Relaxed structures: amorphous Si58Mg33Y9 oxide

A learned potential made each cell by melting and quenching, and DFT then relaxed it at 0 K.

A cell of the glass, with its volume free (Mg12O62Si22Y4), relaxed in r2SCAN+rVV10:
100
Lattice="10.8271 0 0 0 10.8271 0 0 0 10.8271" pbc="T T T"
O 0.842 1.866 0.221
O 5.691 9.9 0.21
O 7.982 5.455 0.292
Si 1.141 6.198 0.415
O 2.614 5.467 0.604
Si 9.307 4.716 0.841
O 1.458 7.779 0.794
O 7.22 7.806 0.825
O 3.775 1.753 0.883
O 8.081 10.295 0.927
Si 4.134 5.934 1.093
O 3.111 9.916 1.092
O 10.628 5.623 1.156
Si 6.8 9.342 1.229
Si 9.614 9.792 1.183
Mg 5.176 3.09 1.445
O 3.955 7.479 1.648
Si 2.658 8.478 1.621
O 10.239 0.368 1.841
Si 3.316 0.548 1.811
Si 0.599 1.461 1.766
O 8.773 3.971 2.19
O 4.672 4.907 2.197
O 1.859 0.811 2.462
O 9.562 8.923 2.535
O 0.145 2.715 2.658
O 6.46 9.207 2.779
O 4.245 0.381 3.192
O 2.296 8.601 3.213
O 5.883 2.542 3.285
Si 9.538 3.083 3.306
O 1.098 6.1 3.442
Mg 8.063 8.197 3.595
Mg 9.621 10.706 3.803
O 8.771 1.796 3.911
O 3.356 2.869 3.859
Si 4.584 1.83 3.953
Si 2.011 7.2 4.078
Y 4.788 8.653 4.194
O 3.531 6.758 4.426
Y 4.644 4.885 4.509
O 9.837 4.067 4.58
O 8.848 6.657 4.555
O 6.345 7.097 4.563
Mg 10.61 5.931 4.846
O 8.482 9.614 5.019
O 0.268 10.573 5.044
O 6.928 4.651 5.161
Si 7.487 6.195 5.32
O 5.781 10.205 5.319
Y 7.134 2.442 5.386
O 1.183 7.658 5.472
O 4.933 1.824 5.555
Mg 2.395 2.68 5.557
O 0.394 2.343 5.882
O 2.994 4.419 6.013
Si 7.235 10.02 5.997
Si 10.183 3.581 6.143
O 3.417 8.956 6.097
Si 0.61 0.711 6.298
Mg 10.412 9.141 6.389
O 2.213 0.908 6.501
O 7.544 0.607 6.733
O 0.048 4.934 6.662
O 8.857 3.057 6.826
Si 2.251 8.058 6.757
Y 4.2 0.114 6.94
O 7.811 6.401 6.93
O 6.996 8.699 6.893
O 5.056 5.518 6.962
Si 3.534 5.235 7.323
O 10.468 0.108 7.436
O 2.657 6.634 7.408
O 1.239 8.793 7.747
Mg 6.664 5.078 7.864
O 6.557 3.112 7.999
Si 7.828 7.898 8.022
O 9.445 8.258 8.004
Mg 8.119 1.848 8.184
Mg 1.087 4.93 8.336
O 4.971 9.818 8.537
O 4.204 1.822 8.561
O 3.041 4.492 8.659
O 0.858 3.019 8.864
Mg 9.411 10.295 9.026
Si 5.62 2.364 9.141
O 7.124 6.824 9.125
O 7.568 9.387 9.16
Mg 0.239 8.105 9.262
O 6.577 0.991 9.388
O 9.481 1.38 9.495
Si 6.162 10.203 9.489
Mg 2.837 2.765 9.606
O 0.705 6.27 9.687
Si 10.605 2.442 9.905
O 5.521 3.314 10.409
O 9.744 3.677 10.526
O 10.269 9.384 10.59
Si 6.875 6.557 10.719
O 5.317 6.105 10.796

A cell of the glass, with its volume free (Mg13O63Si22Y4), relaxed in r2SCAN+rVV10:
102
Lattice="10.8231 0 0 0 10.8231 0 0 0 10.8231" pbc="T T T"
Si 8.25 3.351 0.293
O 9.932 7.351 0.323
O 3.414 9.417 0.414
O 7.477 6.635 0.457
O 8.739 1.822 0.569
O 6.604 3.281 0.634
Mg 5.496 6.938 0.859
O 4.096 3.055 1.068
Mg 2.057 3.405 1.064
Si 5.269 4.133 1.139
O 8.473 10.033 1.064
O 5.024 0.442 1.162
O 0.718 0.162 1.349
O 8.998 4.374 1.255
Si 2.274 6.656 1.442
O 5.917 8.842 1.429
Si 4.568 9.789 1.495
O 1.672 5.201 1.553
Y 10.59 9.047 1.608
Mg 8.819 6.234 1.88
O 3.776 7.022 1.881
O 0.595 2.744 2.289
O 5.645 5.14 2.333
O 1.323 7.66 2.372
Si 0.871 1.193 2.578
Mg 7.474 9.31 2.611
Mg 10.013 3.945 2.872
O 3.983 9.624 3.034
O 2.407 1.125 3.108
O 9.071 8.224 3.054
O 7.63 6.273 3.453
O 9.922 5.82 3.592
O 10.606 0.609 3.662
O 8.8 2.682 3.784
Si 6.198 5.636 3.833
Mg 3.689 7.587 3.765
O 3.161 3.501 4.025
Mg 0.83 6.535 4.034
O 6.38 9.935 4.033
O 4.816 1.271 4.077
Si 4.868 10.426 4.221
Si 3.241 1.897 4.275
Mg 6.896 2.363 4.377
O 5.353 6.87 4.436
Si 8.965 7.131 4.362
O 2.632 6.111 4.5
Si 9.64 1.543 4.582
O 6.299 4.233 4.638
O 8.457 0.565 5.096
Si 2.767 4.644 5.185
O 10.438 7.548 5.242
O 1.165 4.383 5.593
O 7.963 7.633 5.551
Mg 6.096 8.491 5.552
O 4.305 9.733 5.555
O 2.775 1.441 5.716
O 10.553 2.219 5.732
O 1.415 9.207 6.062
O 6.727 1.955 6.357
O 3.799 4.442 6.366
Si 7.668 0.625 6.557
Si 0.358 3.418 6.628
Si 0.23 8.283 6.605
Y 5.84 3.991 6.818
O 6.99 10.056 6.863
Y 2.699 10.589 7.005
O 5.754 7.841 7.344
O 9.826 9.285 7.3
O 9.984 4.188 7.396
Mg 7.868 8.36 7.39
O 7.499 5.129 7.545
O 8.906 0.933 7.596
O 1.37 2.88 7.741
O 0.597 7.229 7.727
Si 10.034 10.714 8.111
O 0.762 0.274 8.161
Si 8.783 4.685 8.351
O 4.185 6.073 8.461
Si 4.731 7.611 8.512
O 3.336 8.631 8.636
O 3.351 1.409 8.882
O 5.227 3.558 8.915
Si 2.216 2.597 9.067
O 9.352 5.973 9.229
O 8.108 8.306 9.328
Si 4.242 4.758 9.366
O 8.422 3.595 9.525
O 2.784 4.085 9.556
Mg 0.411 7.003 9.569
O 9.7 10.766 9.764
O 7.003 0.306 9.992
O 5.341 7.898 9.958
Si 2.582 8.614 10.122
O 1.082 9.18 10.134
Mg 0.858 0.355 10.228
Y 5.161 1.641 10.245
Si 8.593 7.069 10.211
O 1.375 2.218 10.388
Mg 6.711 9.176 10.391
O 2.237 7.052 10.602
Si 8.445 0.372 10.746
O 4.866 5.248 10.812

A cell of the glass, with its volume free (Mg13O62Si23Y2), relaxed in r2SCAN+rVV10:
100
Lattice="10.8407 0 0 0 10.8407 0 0 0 10.8407" pbc="T T T"
O 10.011 5.842 0.032
O 4.995 9.025 0.005
O 0.751 0.516 0.075
O 1.615 4.723 0.207
O 7.394 9.774 0.269
O 3.937 3.434 0.469
O 9.47 8.198 0.681
O 9.336 0.024 1.323
Si 7.605 3.285 1.33
O 6.577 4.513 1.27
O 4.345 1.139 1.442
Si 10.017 6.769 1.395
Si 4.687 8.302 1.44
Si 8.569 9.429 1.386
Si 0.127 0.132 1.538
O 3.143 8.118 1.527
O 5.553 6.928 1.672
O 6.742 1.926 1.859
O 0.725 6.743 1.888
O 0.589 9.561 2.062
O 8.792 3.472 2.417
O 8.941 6.294 2.414
Si 5.27 1.831 2.595
O 5.276 9.327 2.573
O 0.39 1.17 2.801
Mg 4.867 5.091 2.754
Mg 7.221 7.047 2.8
O 8.008 8.938 2.792
O 2.885 5.574 3.042
Si 1.315 5.682 3.045
O 0.331 4.417 3.117
Y 1.976 8.513 3.152
O 4.779 3.166 3.334
Si 9.696 3.988 3.627
O 5.314 0.793 3.873
O 6.374 5.751 4.003
Si 4.985 9.999 4.003
Si 10.564 1.186 4.291
O 0.856 6.693 4.302
O 3.399 9.83 4.337
O 9.253 0.313 4.539
O 10.003 2.695 4.595
O 8.928 4.974 4.669
Mg 8.139 9.531 4.757
Si 7.313 4.912 4.989
O 6.941 3.353 5.102
O 6.027 9.474 5.11
O 9.212 7.9 5.236
O 0.82 9.024 5.173
Mg 5.142 2.542 5.263
Si 10.809 7.677 5.272
O 0.88 0.976 5.545
Mg 2.191 10.206 5.855
Y 8.09 1.725 6.136
O 7.248 5.638 6.487
O 5.937 1.389 6.71
O 4.25 3.548 6.728
O 0.059 6.785 6.686
O 7.962 10.336 6.666
O 1.587 3.096 6.875
Mg 5.651 10.305 6.911
Si 0.658 1.771 7.04
Mg 8.84 7.08 6.994
O 2.587 5.617 7.128
O 3.63 10.168 7.197
O 9.958 2.014 7.257
Si 2.843 3.968 7.353
Si 1.386 6.658 7.626
O 2.023 8.127 7.573
O 7.676 3.3 7.895
Si 7.434 4.902 7.99
O 1.209 0.757 8.198
Mg 5.671 2.703 8.158
Si 8.205 10.033 8.227
Si 3.238 9.014 8.276
Mg 4.446 6.15 8.447
O 4.476 8.026 8.436
O 8.989 8.617 8.384
O 8.654 5.806 8.495
O 6.585 9.68 8.701
O 6.015 5.007 8.782
O 3.055 3.929 8.954
O 8.52 0.529 9.077
Mg 9.211 2.505 9.092
O 0.869 6.177 9.051
O 10.692 3.664 9.378
O 2.439 9.706 9.537
Si 1.809 0.351 9.683
Mg 8.909 7.225 9.779
O 5.575 1.762 9.933
O 2.997 1.381 9.979
Si 0.331 4.976 10.057
O 6.979 7.365 10.128
Si 6.39 8.851 10.104
O 4.008 5.869 10.35
Si 3.117 4.554 10.478
Mg 7.328 0.973 10.662
Si 4.244 1.889 10.839
O 8.207 2.731 10.79
Mg 5.955 5.799 10.816

A cell of the glass, with its volume free (Mg13O63Si22Y4), relaxed in r2SCAN+rVV10:
102
Lattice="11.0044 0 0 0 11.0044 0 0 0 11.0044" pbc="T T T"
O 10.387 5.975 0.001
Mg 2.033 6.223 0.072
O 5.425 6.127 0.168
Si 4.608 7.503 0.347
Si 10.626 9.994 0.274
Si 5.205 10.577 0.338
Si 9.836 1.737 0.417
O 9.92 8.512 0.511
Mg 0.091 3.976 0.579
O 1.18 9.996 0.563
Si 5.713 4.613 0.797
O 1.889 4.529 0.948
O 9.881 0.223 1.154
Si 10.536 7.167 1.184
O 2.75 2.06 1.533
O 9.589 2.934 1.478
O 7.085 4.522 1.621
O 1.09 7.273 1.571
O 4.415 4.213 1.698
Si 2.887 3.642 1.852
O 4.292 7.61 1.927
O 5.409 10.384 1.909
Mg 7.973 2.979 2.496
O 9.644 6.703 2.465
Mg 2.448 0.637 2.835
Mg 7.93 5.73 3.017
Mg 9.737 0.052 3.173
O 7.946 1.139 3.216
Mg 1.914 8.107 3.282
O 3.25 9.921 3.322
O 2.362 3.971 3.363
Si 4.929 7.326 3.402
O 9.587 9.192 3.379
Si 4.85 10.108 3.402
O 6.096 6.27 3.548
O 0.712 0.412 3.619
Si 9.796 7.731 3.935
O 5.567 8.741 3.915
O 8.185 4.076 4.1
O 3.524 7.048 4.247
O 5.516 0.368 4.256
O 3.231 1.676 4.381
Si 7.073 0.825 4.517
O 0.324 7.517 4.508
Si 2.441 3.063 4.69
O 8.602 6.954 4.697
Si 0.54 0.989 5.118
O 9.92 0.728 5.227
O 0.931 2.572 5.161
O 6.889 2.24 5.425
Mg 6.856 6.552 5.365
O 7.67 10.688 5.481
Si 7.804 3.681 5.611
O 3.295 3.799 5.841
Si 3.69 7.197 5.94
O 3.719 8.842 6.016
Y 4.666 1.875 6.171
Si 9.112 10.729 6.248
O 5.184 6.741 6.313
O 1.103 0.152 6.409
O 6.972 4.832 6.362
Mg 0.545 6.825 6.384
O 9.64 9.234 6.503
O 9.043 3.281 6.576
O 0.241 4.955 6.726
O 2.455 6.563 6.711
O 5.183 10.92 7.054
Si 4.265 9.653 7.297
O 2.908 1.732 7.37
Si 10.276 3.885 7.438
Si 2.042 0.453 7.724
O 9.006 0.451 7.683
Y 2.265 4.109 7.8
Mg 5.94 5.735 7.832
O 0.234 2.727 7.985
O 2.868 10.05 8.056
O 5.612 2.433 8.238
O 4.883 8.595 8.362
O 4.426 4.755 8.479
O 10.634 7.204 8.455
Y 9.196 8.831 8.545
O 9.695 4.703 8.794
O 7.042 7.168 8.836
Y 7.176 1.009 8.915
Mg 10.501 1.162 8.928
O 7.233 9.748 8.947
O 1.366 0.503 9.164
Si 6.255 8.518 9.181
Si 4.75 3.368 9.276
Si 10.725 5.849 9.315
O 1.255 5.373 9.451
O 3.282 2.894 9.724
O 10.205 10.269 9.751
O 8.889 1.714 10.124
Mg 2.413 9.611 10.077
O 5.797 3.633 10.513
O 3.227 7.684 10.566
Mg 2.281 1.505 10.671
O 6.297 0.517 10.759
O 5.633 8.76 10.811
O 3.72 10.797 10.838
O 0.312 2.13 10.873

A cell of the glass, with its volume free (Mg12O62Si22Y4), relaxed in r2SCAN+rVV10:
100
Lattice="10.7753 0 0 0 10.7753 0 0 0 10.7753" pbc="T T T"
O 9.809 8.511 0.203
Mg 1.575 4.807 0.305
O 3.519 4.817 0.331
Mg 3.857 0.666 0.529
O 0.913 2.95 0.456
Si 9.012 4.869 0.52
O 1.26 6.71 0.509
O 7.936 10.311 0.467
Si 6.857 2.975 0.685
O 8.316 6.319 0.804
Si 1.356 1.54 1.067
Mg 9.817 10.182 1.199
O 8.13 3.751 1.29
O 10.386 4.965 1.397
Si 3.589 8.768 1.378
O 4.663 9.993 1.501
Mg 4.556 5.697 1.745
O 6.976 8.24 1.731
O 2.166 9.217 1.846
O 0.292 0.73 1.96
O 6.095 2.303 1.964
O 2.755 1.643 2.107
Si 7.532 6.815 2.186
O 6.429 5.695 2.448
O 4.13 7.553 2.46
Mg 6.24 9.825 2.604
O 10.22 9.147 2.838
O 1.583 4.404 2.928
Si 0.105 5.058 2.928
Mg 1.145 10.119 3.129
O 4.142 4.629 3.28
O 0.408 6.598 3.424
O 8.605 7.057 3.423
Si 6.118 2.01 3.569
Si 10.054 7.785 3.62
Si 3.129 1.436 3.707
O 7.217 0.755 3.751
O 4.739 1.206 3.832
O 9.748 4.434 3.866
Si 2.782 4.324 4.061
Si 4.413 7.843 4.131
Mg 5.827 5.051 4.167
O 5.29 9.228 4.316
O 2.415 0.183 4.417
O 9.412 1.973 4.525
O 2.877 2.771 4.582
O 6.4 3.215 4.605
O 5.461 6.805 4.774
Si 8.396 0.823 4.929
O 3.031 8.116 4.963
Si 9.845 3.442 5.173
O 10.559 8.155 5.158
O 8.842 10.078 5.159
O 2.579 5.191 5.382
Mg 1.526 6.849 5.416
O 0.565 3.316 5.596
Mg 6.47 8.324 5.955
Si 9.563 8.993 6.205
Y 3.782 10.064 6.15
O 7.808 1.374 6.343
O 8.856 4.043 6.319
O 8.387 7.928 6.546
Mg 7.017 3.463 6.575
O 5.92 10.327 6.656
O 0.415 6.067 6.887
Y 2.04 3.326 7.043
O 3.482 1.442 7.235
O 6.719 5.321 7.33
O 10.436 9.69 7.315
Si 6.794 0.642 7.404
O 5.364 7.74 7.41
O 5.988 2.074 7.701
Y 8.89 5.948 7.737
O 0.737 2.081 8.113
O 2.955 9.585 8.134
Si 6.059 6.576 8.236
Si 4.479 1.932 8.423
Si 1.066 6.122 8.358
O 2.433 7.009 8.443
O 7.626 0.055 8.642
Y 0.882 0.085 8.715
O 4.023 3.506 8.725
O 1.33 4.648 8.962
O 7.391 7.081 9.08
O 10.582 6.866 9.151
Si 2.761 8.409 9.231
O 4.976 5.922 9.264
Mg 10.609 2.945 9.558
O 4.726 1.112 9.729
O 9.28 4.476 9.759
O 1.289 8.87 9.837
Si 4.543 4.534 9.91
O 9.821 0.881 9.987
Si 8.221 0.601 10.068
O 7.415 1.963 10.365
Si 0.324 7.713 10.511
O 2.013 0.683 10.634
O 3.716 8.276 10.56
Mg 7.87 8.267 10.636
O 5.859 3.953 10.677

A cell of the glass, with its volume free (Mg13O62Si23Y2), relaxed in r2SCAN+rVV10:
100
Lattice="10.8455 0 0 0 10.8455 0 0 0 10.8455" pbc="T T T"
Mg 1.462 6.83 0
O 10.361 6.979 0.28
Si 3.86 2.979 0.481
O 3.584 10.149 0.495
O 5.799 6.133 0.566
O 9.66 0.354 0.713
Si 0.235 1.084 0.681
O 8.619 3.864 0.782
Mg 6.687 4.433 0.79
O 7.026 10.636 0.932
O 3.245 1.789 1.324
O 1.294 0.148 1.527
O 0.152 2.469 1.487
O 4.668 3.977 1.48
Si 2.944 0.256 1.637
Si 8.443 10.727 1.732
Y 4.297 6.891 1.943
Y 0.309 8.799 1.866
O 1.871 6.914 1.956
O 9.006 9.311 2.25
O 0.773 4.711 2.511
Mg 8.434 2.888 2.556
O 6.752 3.811 2.796
O 8.257 0.965 2.897
Si 0.419 3.212 2.908
O 6.506 7.691 2.91
Si 5.195 3.993 3.077
Si 0.898 6.222 3.084
O 10.351 7.028 3.13
O 3.486 10.824 3.135
Mg 8.507 7.738 3.269
O 4.178 8.36 3.618
O 1.593 9.128 3.627
O 1.674 2.5 3.658
O 4.707 5.407 3.664
O 4.356 2.806 3.798
O 9.938 3.156 3.817
Si 5.797 8.548 4.078
Si 3.038 9.51 4.126
O 6.118 10.108 4.232
O 1.737 6.183 4.451
Si 2.935 2.746 4.624
Mg 7.935 10.818 4.671
Mg 4.923 0.66 4.921
O 8.254 8.709 4.961
O 9.703 0.525 5.402
O 6.65 1.662 5.462
O 5.948 7.657 5.518
O 3.683 9.882 5.542
Mg 9.699 2.455 5.616
O 2.621 3.998 5.631
Mg 4.923 5.86 5.61
O 3.277 1.6 5.672
Si 1.894 5.519 5.918
Si 7.552 7.801 6.101
O 5.848 4.263 6.333
O 8.147 6.362 6.316
Si 6.794 2.923 6.475
O 8.361 3.412 6.629
O 0.474 5.209 6.572
O 3.171 6.302 6.589
O 1.174 10.312 6.638
Si 10.607 0.106 6.679
Mg 9.443 5.229 7.072
O 10.817 1.699 7.312
Mg 3.02 2.646 7.288
Mg 2.949 10.305 7.294
O 7.497 8.695 7.473
O 9.621 10.284 7.764
O 6.12 2.389 7.943
O 3.782 1.093 8.242
O 3.746 4.106 8.386
Mg 5.684 4.531 8.372
Mg 3.523 7.043 8.421
Si 8.789 9.087 8.377
O 1.354 3.326 8.57
O 9.73 7.777 8.626
Si 0.147 2.25 8.831
O 5.445 6.484 8.788
O 3.228 9.023 8.761
Si 5.188 1.472 8.924
Si 2.417 4.408 9.237
O 1.97 5.924 9.222
O 9.52 5.234 9.26
O 6.002 0.168 9.371
O 9.561 2.745 9.367
O 7.136 4.168 9.653
O 8.223 9.633 9.779
Si 9.401 6.783 9.882
O 0.722 1.251 9.985
Si 8.694 3.965 10.007
Si 6.203 7.027 10.121
O 7.824 6.923 10.158
O 4.935 2.424 10.261
Si 6.748 9.969 10.332
O 5.889 8.607 10.414
Si 2.937 8.977 10.351
O 1.369 8.867 10.738
O 2.652 3.889 10.767
O 3.494 7.5 10.798
